Relaxed point defects in SnSeS3Sr3 (R3m)

Each is one defect in a periodic cell, named by the atoms that it adds and removes. Nearby atoms may have rearranged, and its site needn't be the most stable one. Unless it was free, the lattice is the bulk crystal's, which may come from another functional.

One interstitial Sn atom (S18Se6Sn7Sr18, charge +1, atomic moments summing to 0.6 μB), loosely relaxed in r2SCAN:
49
Lattice="0 10.0033 3.5036 8.6631 -5.0016 3.5036 4.3315 7.5024 -10.5108" pbc="T T T"
Sn 4.388 7.513 -10.342
S 6.255 8.574 -8.904
Se 8.648 4.994 -8.733
Sr 6.439 6.224 -7.023
Sr 4.301 9.957 -7.011
Sr 10.74 6.206 -6.888
Sn 8.666 9.999 -6.763
S 6.214 3.605 -5.458
S 11.06 3.587 -5.471
S 4.34 15.219 -5.469
S 8.611 7.741 -5.393
S 10.538 11.118 -5.391
S 6.619 11.156 -5.387
Se 4.258 7.456 -5.251
Se 12.971 7.482 -5.212
Sr 10.868 1.251 -3.678
Sr 6.447 8.746 -3.553
Sr 4.29 4.968 -3.507
Sr 10.794 8.738 -3.505
Sr 8.608 12.481 -3.52
Sn 8.693 5.071 -3.385
Sn 4.392 12.49 -3.391
S 8.631 2.772 -1.972
S 6.689 6.087 -2.01
S 10.576 6.086 -1.952
S 4.275 10.247 -2.005
S 2.339 13.605 -1.927
Se 8.61 9.97 -1.817
Se 4.304 2.475 -1.735
Sn 8.637 0.011 -1.5
S 2.322 6.335 -1.515
Sr 6.376 11.248 -0.154
Sr 8.601 7.394 -0.145
Sr 4.305 -0.034 0.007
Sr 10.781 3.733 -0.005
Sr 6.49 3.751 -0.027
Sr 2.158 11.238 -0.024
Sn 4.272 7.433 0.116
Sr 2.215 3.693 0.153
Sn 8.727 0.055 1.24
S 4.352 5.246 1.589
S 2.421 8.627 1.571
S 6.38 8.665 1.616
S 8.618 -2.455 1.778
S 6.472 1.22 1.797
Se 8.63 4.98 1.77
Sr 2.18 6.244 3.492
Sr 6.457 6.229 3.513
Sr 8.643 2.573 3.666

S in place of one Sr atom (S19Se6Sn6Sr17, charge +2), relaxed in r2SCAN:
48
Lattice="0 10.0033 3.5036 8.6631 -5.0016 3.5036 4.3315 7.5024 -10.5108" pbc="T T T"
S 6.105 8.55 -8.991
Se 8.661 5.013 -8.672
Sn 12.785 2.821 -6.971
Sr 6.484 6.221 -6.947
Sr 10.757 6.308 -6.896
Sr 4.255 9.999 -6.846
Sn 8.797 9.948 -6.473
S 4.309 15.313 -5.831
S 6.265 3.641 -5.376
S 10.991 3.68 -5.367
S 8.592 7.656 -5.4
S 6.765 11.071 -5.434
Se 4.313 7.447 -5.203
Se 12.772 7.727 -4.874
Sr 10.77 1.202 -3.476
Sr 4.306 4.954 -3.453
Sr 2.138 8.662 -3.396
Sr 6.561 8.699 -3.423
Sr 8.646 12.459 -3.434
Sn 4.376 12.491 -3.24
Sn 8.714 4.963 -3.104
S 11.752 8.865 -3.098
S 8.637 2.616 -1.856
S 6.733 6.059 -1.898
S 4.326 10.255 -1.922
S 2.416 13.613 -1.906
S 10.583 5.92 -1.791
S 1.858 6.079 -1.761
Se 4.302 2.482 -1.662
Se 8.683 9.999 -1.717
Sr 4.28 -0.039 0.021
Sr 6.517 3.743 0.035
Sr 8.725 7.49 -0.045
Sr 6.478 11.224 -0.004
Sr 2.196 11.264 -0.019
Sr 2.166 3.713 0.071
Sn 4.364 7.536 0.219
Sn 8.596 0.098 0.409
S 4.319 5.229 1.563
S 2.405 8.603 1.603
S 6.258 8.645 1.58
S 8.614 -2.276 1.71
S 6.633 1.17 1.737
Se 8.651 5.018 1.816
Sr 2.341 6.209 3.502
Sr 6.471 6.339 3.456
Sr 8.613 2.592 3.621
S 6.3 3.827 5.045

S in place of one Sr atom (S19Se6Sn6Sr17, charge -2), loosely relaxed in r2SCAN:
48
Lattice="0 10.0033 3.5036 8.6631 -5.0016 3.5036 4.3315 7.5024 -10.5108" pbc="T T T"
Sn 4.407 7.44 -10.258
S 6.24 8.625 -8.876
Se 4.328 12.477 -8.671
Sr 6.517 6.251 -6.98
Sr 6.459 13.761 -6.999
Sr 10.866 6.29 -6.937
Sr 4.288 10.023 -6.917
Sn 8.708 10.092 -6.917
S 8.648 7.806 -5.728
S 6.293 3.611 -5.355
S 11.082 3.584 -5.413
S 6.75 11.121 -5.424
S 4.524 15.299 -5.35
Se 4.391 7.472 -5.154
Sr 10.977 1.133 -3.614
Sr 6.874 8.661 -3.576
Sr 8.73 12.518 -3.608
Sr 6.353 1.305 -3.388
Sr 4.357 4.996 -3.439
Sr 2.21 8.612 -3.359
Sn 4.399 12.511 -3.272
Sn 8.829 4.962 -3.172
S 9.76 8.688 -2.314
S 8.663 2.687 -1.866
S 6.753 6.085 -1.861
S 4.352 10.282 -1.883
S 2.421 13.639 -1.852
S 1.931 6.056 -1.79
S 10.68 5.792 -1.682
Se 4.278 2.525 -1.628
Se 8.463 10.357 -1.592
Sr 6.538 3.757 0.042
Sr 8.725 7.479 0.008
Sr 2.182 11.26 0.011
Sr 4.293 0.015 0.088
Sr 2.109 3.742 0.111
Sn 8.752 0.002 0.239
Sn 4.389 7.58 0.171
S 4.35 5.358 1.525
S 8.68 -2.252 1.59
S 6.758 1.121 1.586
S 2.415 8.647 1.59
S 6.251 8.684 1.615
Se 4.359 -2.482 1.764
Se 8.684 4.964 1.833
Sr 6.482 6.309 3.468
Sr 8.554 2.479 3.683
S 6.203 3.774 4.941

S in place of one Sr atom (S19Se6Sn6Sr17, charge -4), relaxed in r2SCAN:
48
Lattice="0 10.0033 3.5036 8.6631 -5.0016 3.5036 4.3315 7.5024 -10.5108" pbc="T T T"
S 6.047 8.559 -8.939
Se 8.663 4.99 -8.689
Se 4.395 12.52 -8.669
Sr 6.345 6.203 -7.059
Sr 4.256 10.069 -6.856
Sr 6.383 13.886 -6.945
Sn 12.871 2.494 -6.831
Sr 10.771 6.388 -6.772
S 8.389 8.004 -6.346
S 6.719 11.227 -5.454
S 6.275 3.678 -5.363
S 11.003 3.689 -5.358
S 4.29 15.237 -5.255
Se 4.474 7.489 -5.039
Sr 7.106 8.658 -3.736
Sr 8.716 12.464 -3.506
Sr 6.493 1.355 -3.362
Sr 10.849 1.354 -3.418
Sr 4.415 4.989 -3.391
S 9.723 7.591 -3.397
Sn 8.951 5.257 -3.211
Sn 4.358 12.584 -3.224
Sr 2.428 8.483 -2.912
S 6.739 6.105 -1.782
S 2.392 13.744 -1.838
S 1.906 5.912 -1.738
S 4.339 10.442 -1.713
Se 4.329 2.554 -1.56
Se 8.579 10.258 -1.54
S 8.695 2.278 -1.396
S 10.775 5.276 -1.432
Sr 9.136 7.467 -0.463
Sr 6.597 3.798 0.107
Sr 2.118 11.413 0.105
Sr 4.27 0.083 0.241
Sn 8.681 0.111 0.157
Sr 2.116 3.692 0.174
Sn 4.372 7.729 0.243
S 4.35 5.526 1.539
S 2.334 8.759 1.65
S 6.77 1.166 1.658
S 6.153 8.818 1.699
S 8.611 -2.497 1.926
Se 8.719 5.061 1.86
Sn 4.246 2.856 3.355
Sr 6.527 6.445 3.489
Sr 8.53 2.544 3.719
S 6.094 3.801 4.817

S in place of one Sr atom (S19Se6Sn6Sr17, charge +1, atomic moments summing to 0.7 μB), loosely relaxed in r2SCAN:
48
Lattice="0 10.0033 3.5036 8.6631 -5.0016 3.5036 4.3315 7.5024 -10.5108" pbc="T T T"
S 6.183 8.597 -8.981
Se 8.636 4.999 -8.721
Sr 6.529 6.33 -6.964
Sr 4.228 10.089 -6.959
Sr 6.432 13.734 -7.02
Sr 10.796 6.317 -6.921
Sn 8.704 10.026 -6.632
S 6.185 3.661 -5.49
S 11.04 3.659 -5.467
S 8.625 7.789 -5.517
S 6.735 11.101 -5.452
S 4.491 15.282 -5.329
Se 4.309 7.5 -5.214
S 3.67 13.35 -5.238
Sr 10.834 1.235 -3.606
Sr 6.489 1.234 -3.469
Sr 6.622 8.722 -3.542
Sr 8.698 12.437 -3.526
Sr 4.296 5.084 -3.378
Sn 8.694 4.902 -3.19
Sn 4.202 12.653 -2.918
S 4.267 10.384 -2.061
S 1.844 6.069 -1.866
S 6.736 6.082 -1.919
S 8.631 2.566 -1.806
S 10.546 5.862 -1.791
S 2.298 13.68 -1.772
Se 4.295 2.502 -1.733
Se 8.592 10.046 -1.703
Sr 8.681 7.486 -0.11
Sr 4.273 -0.034 0.002
Sr 6.489 3.756 0.025
Sr 10.754 3.625 0.058
Sr 2.123 3.751 0.056
Sr 2.086 11.22 0.075
Sn 4.332 7.564 0.194
Sn 8.601 0.075 0.296
S 4.308 5.321 1.494
S 6.23 8.652 1.547
S 6.652 1.148 1.609
S 2.376 8.633 1.575
S 8.61 -2.436 1.747
Se 0.001 4.986 1.741
Se 8.642 5.015 1.784
Sr 6.421 6.325 3.424
Sn 8.586 -4.639 3.485
Sr 8.58 2.494 3.623
S 6.234 3.762 4.962

S in place of one Sn atom (S19Se6Sn5Sr18, charge +2), loosely relaxed in r2SCAN:
48
Lattice="0 10.0033 3.5036 8.6631 -5.0016 3.5036 4.3315 7.5024 -10.5108" pbc="T T T"
S 4.525 7.541 -9.522
S 6.282 8.464 -8.789
Se 8.644 4.978 -8.71
Se 4.319 12.467 -8.686
Sr 4.275 9.933 -7
Sr 6.608 6.16 -6.77
Sn 8.623 9.986 -6.8
S 10.546 11.1 -5.454
S 8.692 7.783 -5.368
S 6.668 11.129 -5.446
S 4.457 15.531 -5.403
S 6.291 3.589 -5.328
Se 4.333 7.484 -5.179
S 10.167 4.118 -4.884
Sr 10.844 1.319 -3.482
Sr 4.281 4.957 -3.462
Sr 6.517 8.819 -3.515
Sr 10.797 8.771 -3.522
Sr 8.58 12.456 -3.53
Sr 2.244 8.685 -3.303
Sn 4.368 12.62 -3.277
Sn 8.939 4.866 -2.933
S 6.924 6.022 -2.173
S 4.353 10.384 -1.982
S 2.392 13.67 -1.905
S 8.697 2.716 -1.793
S 1.909 6.06 -1.838
S 10.68 6.135 -1.791
Se 4.322 2.474 -1.683
Se 8.696 10.006 -1.692
Sr 4.331 -0.084 -0.035
Sr 2.127 3.729 0.009
Sr 6.457 11.212 0.03
Sr 2.167 11.274 0.009
Sr 6.469 3.713 0.076
Sr 8.672 7.538 0.094
Sn 4.424 7.488 0.162
Sn 8.703 -0.046 0.254
S 2.463 8.578 1.444
S 4.339 5.279 1.542
S 8.653 -2.281 1.619
S 6.713 1.102 1.568
S 6.263 8.586 1.6
Se 8.653 4.995 1.783
Sr 2.233 6.263 3.429
Sr 6.496 -1.192 3.47
Sr 8.623 2.469 3.524
Sr 6.479 6.23 3.534

Se in place of one Sr atom (S18Se7Sn6Sr17, charge +2), relaxed in r2SCAN:
48
Lattice="0 10.0033 3.5036 8.6631 -5.0016 3.5036 4.3315 7.5024 -10.5108" pbc="T T T"
S 6.015 8.439 -9.057
Se 8.613 5.057 -8.716
Sn 12.608 2.832 -6.957
Sr 6.504 6.281 -6.931
Sr 10.758 6.336 -6.913
Sr 4.268 10.045 -6.812
Sn 8.923 10.076 -6.461
S 4.139 15.428 -5.779
S 6.274 3.649 -5.383
S 8.614 7.763 -5.443
S 6.834 11.12 -5.405
S 10.95 3.704 -5.341
Se 4.337 7.459 -5.177
Se 12.83 7.603 -4.976
Sr 6.471 1.27 -3.515
Sr 6.59 8.686 -3.487
Sr 8.639 12.576 -3.458
Sr 10.822 1.232 -3.393
Sr 4.312 4.962 -3.433
Sr 2.2 8.608 -3.28
Sn 4.401 12.544 -3.302
Sn 8.747 4.796 -3.066
Se 11.275 9.031 -3.019
S 4.419 10.306 -1.97
S 6.783 6.029 -1.915
Se 8.94 9.928 -1.858
S 2.424 13.625 -1.931
S 1.808 5.996 -1.776
Se 4.298 2.5 -1.678
S 10.563 5.788 -1.704
S 8.642 2.341 -1.625
Sr 4.262 -0.03 -0.043
Sr 8.75 7.421 -0.042
Sr 2.203 11.259 -0.026
Sr 2.118 3.699 0.126
Sr 6.487 3.724 0.073
Sn 4.325 7.53 0.146
Sn 8.644 0.154 0.183
S 6.244 8.67 1.449
S 6.693 1.091 1.617
S 4.313 5.286 1.554
S 2.363 8.623 1.555
Se 8.647 5 1.82
S 8.614 -2.723 1.973
Sr 6.474 6.434 3.406
Sr 2.25 6.251 3.458
Sr 8.57 2.539 3.624
S 6.623 4.158 5.288

Se in place of one Sr atom (S18Se7Sn6Sr17, charge -2), loosely relaxed in r2SCAN:
48
Lattice="0 10.0033 3.5036 8.6631 -5.0016 3.5036 4.3315 7.5024 -10.5108" pbc="T T T"
Sn 4.367 7.45 -10.211
S 6.231 8.594 -8.835
Se 8.688 5.012 -8.648
Sr 6.385 6.192 -7.005
Sr 4.257 10.085 -6.908
Sr 6.442 13.849 -6.941
Sr 10.869 6.321 -6.84
S 8.468 7.973 -5.95
S 11.064 3.621 -5.356
S 6.238 3.652 -5.359
S 6.735 11.222 -5.417
S 4.367 15.258 -5.297
Se 4.357 7.523 -5.126
Se 9.621 7.393 -4.053
Sr 10.87 1.227 -3.501
Sr 6.753 8.722 -3.55
Sr 8.713 12.447 -3.463
Sr 6.494 1.299 -3.421
Sr 4.325 5.007 -3.417
Sr 2.2 8.656 -3.302
Sn 4.375 12.527 -3.262
Sn 8.715 4.845 -3.161
S 4.369 10.292 -1.85
S 2.405 13.644 -1.863
S 1.956 6.094 -1.765
S 6.716 6.064 -1.848
S 10.571 5.864 -1.699
Se 4.341 2.52 -1.626
S 8.69 2.471 -1.56
Se 8.604 10.099 -1.593
Sr 8.717 7.502 -0.049
Sr 4.327 0.02 0.135
Sr 2.162 3.732 0.104
Sr 6.544 3.749 0.109
Sr 2.185 11.303 0.058
Sn 4.423 7.629 0.246
Sn 8.74 0.062 0.272
S 4.375 5.4 1.618
S 2.428 8.698 1.637
S 8.699 -2.306 1.749
S 6.757 1.141 1.661
S 6.288 8.713 1.67
Se 0.138 5.006 1.809
Se 8.681 5.036 1.863
Sn 4.348 2.918 3.496
Sr 6.533 6.381 3.562
Sr 8.593 2.513 3.686
S 6.181 3.786 4.952

Se in place of one Sr atom (S18Se7Sn6Sr17, charge +1, atomic moments summing to 0.7 μB), relaxed in r2SCAN:
48
Lattice="0 10.0033 3.5036 8.6631 -5.0016 3.5036 4.3315 7.5024 -10.5108" pbc="T T T"
S 6.145 8.548 -8.924
Se 8.641 5.027 -8.701
Sn 12.886 2.74 -6.916
Sr 6.521 6.249 -6.91
Sr 10.777 6.314 -6.896
Sr 4.228 10.017 -6.837
Sn 8.666 10.023 -6.71
S 4.206 15.302 -5.592
S 8.604 7.775 -5.471
S 6.297 3.603 -5.375
S 11.024 3.657 -5.388
S 6.714 11.114 -5.402
Se 4.338 7.447 -5.161
Se 12.812 7.63 -4.941
Sr 6.589 8.707 -3.484
Sr 8.696 12.472 -3.519
Sr 10.811 1.256 -3.411
Sr 4.332 4.958 -3.426
Sr 2.159 8.612 -3.317
Sn 4.394 12.525 -3.275
Sn 8.73 4.919 -3.135
Se 11.312 9.032 -3.029
S 6.746 6.078 -1.877
S 4.392 10.285 -1.93
S 2.428 13.626 -1.886
S 8.628 2.582 -1.818
Se 8.925 9.905 -1.835
Se 4.314 2.486 -1.669
S 10.567 5.804 -1.696
S 1.873 6.036 -1.742
Sr 4.302 -0.011 0.032
Sr 8.759 7.425 -0.023
Sr 6.499 11.243 0.002
Sr 2.19 11.263 0.001
Sr 2.137 3.723 0.122
Sr 6.515 3.741 0.061
Sn 4.344 7.561 0.183
Sn 8.657 0.01 0.37
S 4.306 5.307 1.543
S 6.27 8.669 1.522
S 2.394 8.636 1.612
S 6.689 1.123 1.674
S 8.639 -2.325 1.756
Se 8.662 4.999 1.843
Sr 6.478 6.372 3.437
Sr 2.251 6.241 3.493
Sr 8.558 2.551 3.658
S 6.173 3.843 4.885

Se in place of one Sn atom (S18Se7Sn5Sr18, charge +2), loosely relaxed in r2SCAN:
48
Lattice="0 10.0033 3.5036 8.6631 -5.0016 3.5036 4.3315 7.5024 -10.5108" pbc="T T T"
Se 4.551 7.527 -9.76
S 6.33 8.522 -8.783
Se 8.64 4.981 -8.708
Se 4.313 12.475 -8.687
Sr 4.278 9.958 -6.991
Sr 6.592 6.174 -6.795
Sn 8.638 9.996 -6.772
S 8.683 7.769 -5.361
S 6.671 11.136 -5.435
S 10.559 11.11 -5.426
S 4.427 15.433 -5.38
S 6.289 3.607 -5.333
Se 4.325 7.491 -5.191
S 10.189 4.112 -4.875
Sr 10.821 1.315 -3.477
Sr 4.284 4.966 -3.461
Sr 6.514 8.817 -3.515
Sr 10.791 8.765 -3.51
Sr 8.579 12.459 -3.515
Sr 2.228 8.694 -3.315
Sn 4.367 12.621 -3.269
Sn 8.922 4.864 -2.942
S 6.912 6.031 -2.155
S 4.35 10.378 -1.983
S 2.394 13.669 -1.901
S 8.684 2.714 -1.792
S 1.91 6.069 -1.844
S 10.667 6.135 -1.793
Se 4.319 2.481 -1.684
Se 8.683 10.001 -1.691
Sr 4.331 -0.082 -0.034
Sr 2.134 3.748 0.018
Sr 6.455 11.22 0.025
Sr 2.171 11.269 0.007
Sr 6.474 3.711 0.077
Sr 8.667 7.538 0.101
Sn 4.445 7.464 0.174
Sn 8.699 -0.057 0.271
S 2.482 8.567 1.429
S 8.66 -2.297 1.648
S 6.715 1.097 1.573
S 4.35 5.264 1.564
S 6.267 8.592 1.603
Se 8.65 4.997 1.791
Sr 2.224 6.262 3.438
Sr 6.488 -1.192 3.483
Sr 8.628 2.47 3.526
Sr 6.484 6.235 3.542

Se in place of one Sn atom (S18Se7Sn5Sr18, charge +1, atomic moments summing to 0.6 μB), loosely relaxed in r2SCAN:
48
Lattice="0 10.0033 3.5036 8.6631 -5.0016 3.5036 4.3315 7.5024 -10.5108" pbc="T T T"
Se 8.625 5.036 -8.741
Sr 6.385 6.309 -7.132
Sr 4.338 10.017 -7.052
Sn 8.489 10.004 -6.774
Se 4.258 16.479 -6.079
S 8.625 7.809 -5.444
S 6.662 11.174 -5.425
S 6.325 3.639 -5.307
Se 4.318 7.535 -5.223
Se 12.954 7.537 -5.246
S 4.308 14.407 -4.985
S 10.259 4.129 -4.922
Sr 10.928 1.262 -3.6
Sr 4.311 5.006 -3.491
Sr 6.53 8.793 -3.524
Sr 10.849 8.933 -3.55
Sr 8.62 12.54 -3.503
Sr 6.5 1.246 -3.436
Sr 2.228 8.745 -3.363
Sn 4.399 12.477 -3.072
Sn 8.97 4.893 -2.986
S 6.942 6.05 -2.158
S 1.911 6.144 -1.886
S 8.732 2.74 -1.836
S 10.694 6.188 -1.834
S 4.374 10.202 -1.789
S 2.401 13.621 -1.838
Se 4.332 2.539 -1.715
Se 8.66 10.035 -1.714
Sr 4.276 0.017 -0.007
Sr 2.14 3.8 0.012
Sr 2.161 11.275 0.049
Sr 6.468 3.767 0.061
Sr 8.697 7.57 0.073
Sn 8.701 0.001 0.242
Sn 4.473 7.466 0.193
S 2.506 8.588 1.397
S 6.699 1.164 1.55
S 8.645 -2.227 1.605
S 4.329 5.241 1.618
S 6.275 8.627 1.614
Se 8.655 5.044 1.769
S 2.453 1.509 1.953
Sr 2.129 6.378 3.447
Sr 6.452 -1.129 3.464
Sr 8.617 2.526 3.506
Sr 6.459 6.285 3.521
S 6.176 3.676 4.978

Sr in place of one S atom (S17Se6Sn6Sr19, charge +2), loosely relaxed in r2SCAN:
48
Lattice="0 10.0033 3.5036 8.6631 -5.0016 3.5036 4.3315 7.5024 -10.5108" pbc="T T T"
Sn 4.447 7.457 -10.292
Se 8.674 4.966 -8.671
Se 4.322 12.456 -8.648
Sr 6.544 13.639 -6.966
Sr 10.853 6.129 -6.867
Sr 6.54 6.232 -6.877
Sr 4.425 9.962 -6.888
Sn 8.81 10.327 -6.068
S 4.479 15.281 -5.368
S 11.274 3.594 -5.336
S 8.757 7.908 -5.317
S 6.237 3.619 -5.18
Se 4.403 7.5 -5.126
S 6.736 11.275 -5.044
S 10.797 11.275 -4.905
Sr 10.936 1.221 -3.404
Sr 4.266 5.003 -3.403
Sn 8.903 5.094 -3.392
Sr 2.195 8.724 -3.428
Sr 6.52 8.811 -3.355
Sr 6.559 1.174 -3.345
Sr 10.925 8.717 -3.268
Sn 4.413 12.523 -3.147
Sr 8.694 12.64 -3.109
S 8.789 2.873 -2.055
S 6.9 6.201 -2.095
S 1.668 6.104 -1.962
S 10.691 6.083 -1.823
S 4.346 10.254 -1.772
S 2.434 13.614 -1.82
Se 8.723 10.004 -1.6
Se 4.376 2.392 -1.515
Sr 4.172 -0.499 -0.376
Sr 6.776 4.06 -0.359
Sr 1.918 3.771 -0.159
Sn 4.353 7.294 -0.011
Sr 2.146 11.286 0.006
Sr 8.759 7.507 0.095
Sn 8.134 0.256 0.428
S 6.187 8.333 1.426
S 2.36 8.375 1.373
S 8.479 -2.15 1.495
S 4.361 5.026 1.482
S 2.155 1.095 1.633
Sr 4.762 2.096 1.585
Se 8.641 4.93 1.832
Sr 8.61 2.426 3.558
Sr 6.466 6.141 3.552

Sr in place of one S atom (S17Se6Sn6Sr19, charge +4), relaxed in r2SCAN:
48
Lattice="0 10.0033 3.5036 8.6631 -5.0016 3.5036 4.3315 7.5024 -10.5108" pbc="T T T"
Sn 4.417 7.455 -10.334
S 6.205 8.677 -8.909
Sr 6.391 6.345 -7.004
Sr 4.348 9.969 -6.946
Sn 8.822 10.062 -6.851
Sr 10.072 5.789 -5.672
S 6.814 11.19 -5.646
S 4.422 15.219 -5.462
S 11.15 3.301 -5.382
S 6.305 3.672 -5.415
Se 12.685 7.479 -5.44
S 8.477 8.025 -5.365
S 10.546 11.19 -5.371
Se 4.269 7.506 -5.139
Sr 10.863 1.213 -3.478
Sr 4.417 5.007 -3.468
Sr 8.629 12.464 -3.503
Sr 6.485 1.278 -3.43
Sr 6.448 8.826 -3.449
Sr 10.771 8.854 -3.4
Sn 4.511 12.515 -3.303
Sn 8.59 4.917 -3.036
S 1.389 6.147 -1.855
S 10.568 6.125 -1.927
S 6.704 6.172 -1.862
S 4.374 10.33 -1.928
S 2.428 13.661 -1.854
S 8.59 2.75 -1.754
Se 4.344 2.556 -1.639
Se 8.618 10.026 -1.65
Sn 9.193 -0.261 -0.398
Sr 4.048 0.021 -0.064
Sr 2.301 11.237 -0.053
Sr 2.126 3.774 0.03
Sr 6.444 3.978 0.01
Sr 8.646 7.498 0.013
Sr 10.77 3.753 0.083
Sn 4.476 7.556 0.263
S 8.855 -2.247 1.306
S 4.311 5.327 1.623
S 2.491 8.636 1.576
Se 8.624 5.027 1.837
S 6.257 8.725 1.765
Se 4.621 -2.169 2.021
Sr 7.233 -0.141 2.176
Sr 2.214 6.298 3.499
Sr 6.478 6.31 3.577
Sr 8.752 2.85 3.876

Sr in place of one S atom (S17Se6Sn6Sr19, charge +3, atomic moments summing to 0.4 μB), loosely relaxed in r2SCAN:
48
Lattice="0 10.0033 3.5036 8.6631 -5.0016 3.5036 4.3315 7.5024 -10.5108" pbc="T T T"
Sn 4.43 7.492 -10.388
Se 8.939 5.267 -8.481
Sr 6.405 6.318 -7.046
Sr 4.423 9.959 -6.985
S 8.475 8.169 -5.547
S 4.426 15.243 -5.504
S 11.148 3.326 -5.418
S 6.31 3.678 -5.443
Sr 9.99 5.81 -5.446
Se 12.745 7.455 -5.402
Se 4.319 7.505 -5.185
S 6.254 11.469 -5.111
Sr 10.899 1.204 -3.504
Sr 6.474 1.266 -3.492
Sr 2.179 8.786 -3.464
Sr 6.441 8.873 -3.474
Sr 10.811 8.912 -3.477
Sr 8.603 12.471 -3.539
Sr 4.335 5.038 -3.432
Sn 4.537 12.52 -3.429
Sn 8.454 4.83 -2.98
S 10.548 6.11 -2.128
S 4.347 10.343 -1.936
S 6.658 6.137 -1.764
S 1.827 6.153 -1.836
Se 4.375 2.524 -1.66
S 8.613 2.67 -1.714
Se 8.653 10.022 -1.695
S 10.709 -1.097 -1.585
Sn 9.041 -0.07 -0.067
Sr 4.124 -0.032 -0.108
Sr 2.164 3.755 0.029
Sr 8.696 7.509 -0.005
Sr 2.265 11.288 -0.043
Sr 6.463 3.855 0.082
Sn 4.48 7.549 0.226
S 8.86 -2.294 1.46
S 1.923 1.144 1.566
S 4.337 5.316 1.634
S 2.467 8.623 1.58
S 6.286 8.679 1.684
Se 8.679 5.028 1.793
Sr 7.061 -0.356 2.346
Sn 4.898 2.429 3.276
Sr 2.207 6.25 3.507
Sr 6.527 6.321 3.543
Sr 8.793 2.747 3.736
S 6.227 3.691 5.012

Sr in place of one Se atom (S18Se5Sn6Sr19, charge +2), relaxed in r2SCAN:
48
Lattice="0 10.0033 3.5036 8.6631 -5.0016 3.5036 4.3315 7.5024 -10.5108" pbc="T T T"
S 6.404 8.64 -8.82
Se 8.784 5.076 -8.646
Se 4.433 12.549 -8.595
Sr 6.597 6.333 -6.935
Sr 4.465 10.015 -6.918
Sr 10.894 6.324 -6.826
Sn 8.812 10.101 -6.675
S 6.179 3.7 -5.506
S 11.251 3.687 -5.469
S 4.531 15.363 -5.5
S 8.732 7.848 -5.315
S 6.794 11.196 -5.317
S 10.647 11.2 -5.236
Sr 11.26 1.453 -3.686
Sn 8.781 5.026 -3.497
Sr 4.291 5.079 -3.508
Sr 2.207 8.679 -3.51
Sr 6.525 8.779 -3.513
Sn 4.424 12.569 -3.508
Sr 10.912 8.787 -3.394
Sr 8.726 12.573 -3.403
S 6.78 6.044 -2.113
S 4.291 10.346 -2.104
Sr 8.727 0.032 -2.003
S 8.712 2.813 -2.031
S 10.629 5.996 -1.998
S 2.463 13.648 -2.01
Se 4.362 2.561 -1.706
Se 8.711 10.031 -1.576
S 2.158 6.273 -1.445
Sr 8.66 7.177 -0.254
Sr 6.219 11.414 -0.26
Sr 6.577 3.754 0.002
Sr 2.211 11.322 0.003
Sr 4.43 0.044 0.072
Sn 0.245 0.128 0.17
Sn 4.41 7.518 0.191
Sr 2.326 3.76 0.253
Sn 8.866 0.196 0.978
S 4.513 5.344 1.626
S 2.584 8.715 1.618
S 6.372 8.657 1.6
S 8.79 -2.171 1.839
Se 8.726 4.988 1.813
S 6.769 1.269 1.906
Sr 2.343 6.309 3.552
Sr 6.581 6.295 3.603
Sr 8.736 2.654 3.814

Sr in place of one Se atom (S18Se5Sn6Sr19, charge +4), loosely relaxed in r2SCAN:
48
Lattice="0 10.0033 3.5036 8.6631 -5.0016 3.5036 4.3315 7.5024 -10.5108" pbc="T T T"
S 6.389 8.637 -8.7
Se 4.444 12.614 -8.645
Sr 6.732 6.221 -7.008
Sr 4.44 10.195 -7.01
Sr 10.924 6.335 -6.851
Sn 8.848 10.115 -6.701
S 6.146 3.703 -5.471
S 11.268 3.711 -5.4
S 6.785 11.185 -5.354
S 4.548 15.365 -5.434
S 8.709 7.836 -5.341
S 10.66 11.211 -5.221
Sr 11.098 1.365 -3.844
Sn 8.808 5.019 -3.542
Sr 6.696 8.889 -3.479
Sn 4.419 12.615 -3.549
Sr 4.277 4.893 -3.36
Sr 10.93 8.788 -3.424
Sr 8.725 12.581 -3.415
S 6.734 6.086 -2.235
S 4.292 10.294 -2.228
S 8.828 2.813 -2.029
S 10.622 5.979 -1.982
S 2.504 13.749 -2.005
Sr 8.678 0.024 -1.935
Se 4.366 2.487 -1.666
Se 8.705 10.027 -1.572
S 2.22 6.284 -1.481
Sr 8.563 7.179 -0.28
Sr 6.159 11.324 -0.291
Sr 6.569 3.727 0.029
Sr 2.167 11.315 0.027
Sr 4.42 0.022 0.112
Sr 10.696 3.765 0.142
Sn 0.269 0.147 0.211
Sn 4.384 7.515 0.187
Sr 2.347 3.745 0.302
Sn 8.911 0.14 1.024
S 4.519 5.341 1.616
S 2.566 8.734 1.618
S 6.333 8.662 1.589
Se 8.675 5.043 1.824
Se 4.492 -2.46 1.855
S 8.831 -2.215 1.899
S 6.808 1.261 1.887
Sr 2.361 6.342 3.513
Sr 6.575 6.295 3.6
Sr 8.731 2.683 3.794
